Relaxed structures: Pnma Ni2Si(101) on Pn-3m Ag2O(110)

3 cells of Ni2Si(101) on 3 of Ag2O(110), with [10-1] along [1-11]; the film is strained by +4.4% and −4.2% in the plane and +0.5% along its normal. The learned potential PET-MAD placed the film on the substrate, for up to three pairs of terminations. DFT then relaxed up to 6 Å on each side of the interface, with the rest of the substrate held and the rest of the film rigid, and the same atoms of each slab alone.

The strained slab of Pnma Ni2Si(101) alone (72 Ni and 36 Si atoms), relaxed in r2SCAN+rVV10:
108
Lattice="4.7286 6.6872 0 -9.4571 6.6872 0 0 0 25.6" pbc="T T F"
Si 1.145 2.646 7.124
Si -2.007 4.875 7.124
Si -5.16 7.104 7.124
Ni 0.264 4.745 7.324
Ni -2.888 6.973 7.324
Ni -6.04 9.203 7.324
Ni 2.961 5.215 7.36
Ni -0.191 7.444 7.36
Ni -3.344 9.673 7.36
Ni -1.151 2.742 7.557
Ni -4.304 4.971 7.557
Ni -7.456 7.2 7.557
Si 4.235 7.018 7.775
Si 1.083 9.247 7.775
Si -2.069 11.476 7.775
Si 1.344 6.272 8.586
Si -1.808 8.501 8.586
Si -4.96 10.73 8.586
Ni 1.941 3.772 9.009
Ni -1.211 6.001 9.009
Ni -4.364 8.23 9.009
Ni 0.489 1.718 9.312
Ni -2.664 3.948 9.312
Ni -5.816 6.177 9.312
Ni 2.613 8.068 9.264
Ni -0.539 10.297 9.264
Ni -3.691 12.526 9.264
Si -0.35 3.875 9.462
Si -3.503 6.104 9.462
Si -6.655 8.333 9.462
Ni 3.277 5.662 9.837
Ni 0.125 7.891 9.837
Ni -3.028 10.12 9.837
Ni 0.76 5.444 10.709
Ni -2.392 7.673 10.709
Ni -5.544 9.902 10.709
Si -0.355 0.527 11.048
Si -3.507 2.756 11.048
Si -6.66 4.985 11.048
Ni -1.193 2.689 11.227
Ni -4.346 4.918 11.227
Ni -7.498 7.147 11.227
Ni 1.407 3.013 11.287
Ni -1.746 5.242 11.287
Ni -4.898 7.471 11.287
Ni 2.102 7.342 11.579
Ni -1.051 9.571 11.579
Ni -4.203 11.8 11.579
Si 2.687 4.824 11.885
Si -0.466 7.053 11.885
Si -3.618 9.282 11.885
Si -0.201 4.081 12.691
Si -3.353 6.31 12.691
Si -6.506 8.54 12.691
Ni 0.381 1.592 12.991
Ni -2.772 3.821 12.991
Ni -5.924 6.05 12.991
Ni 1.103 5.926 13.286
Ni 3.69 6.238 13.336
Ni -2.049 8.155 13.286
Ni 0.537 8.467 13.336
Ni -5.202 10.384 13.286
Ni -2.615 10.696 13.336
Si -1.891 1.702 13.516
Si -5.043 3.931 13.516
Si -8.195 6.16 13.516
Ni 1.744 3.489 13.862
Ni -1.409 5.718 13.862
Ni -4.561 7.947 13.862
Ni -0.781 3.269 14.739
Ni -3.933 5.498 14.739
Ni -7.086 7.727 14.739
Si 2.85 5.055 15.138
Si -0.302 7.284 15.138
Si -3.455 9.513 15.138
Ni -0.147 0.817 15.247
Ni -3.299 3.046 15.247
Ni -6.452 5.275 15.247
Ni 2.004 7.204 15.306
Ni -1.148 9.433 15.306
Ni -4.3 11.662 15.306
Ni 0.553 5.152 15.531
Ni -2.6 7.381 15.531
Ni -5.752 9.61 15.531
Si 1.14 2.639 15.984
Si -2.013 4.868 15.984
Si -5.165 7.097 15.984
Si -1.631 2.063 16.617
Si -4.783 4.292 16.617
Si -7.936 6.521 16.617
Ni 3.608 6.131 17.093
Ni 0.456 8.36 17.093
Ni -2.696 10.589 17.093
Ni -0.375 3.839 17.348
Ni 2.181 4.11 17.275
Ni -3.528 6.068 17.348
Ni -0.971 6.339 17.275
Ni -6.68 8.297 17.348
Ni -4.124 8.568 17.275
Si 1.267 6.162 17.528
Si -1.885 8.391 17.528
Si -5.037 10.62 17.528
Ni 0.257 1.391 17.745
Ni -2.896 3.62 17.745
Ni -6.048 5.849 17.745
Ni 2.454 7.846 18.444
Ni -0.698 10.075 18.444
Ni -3.85 12.304 18.444
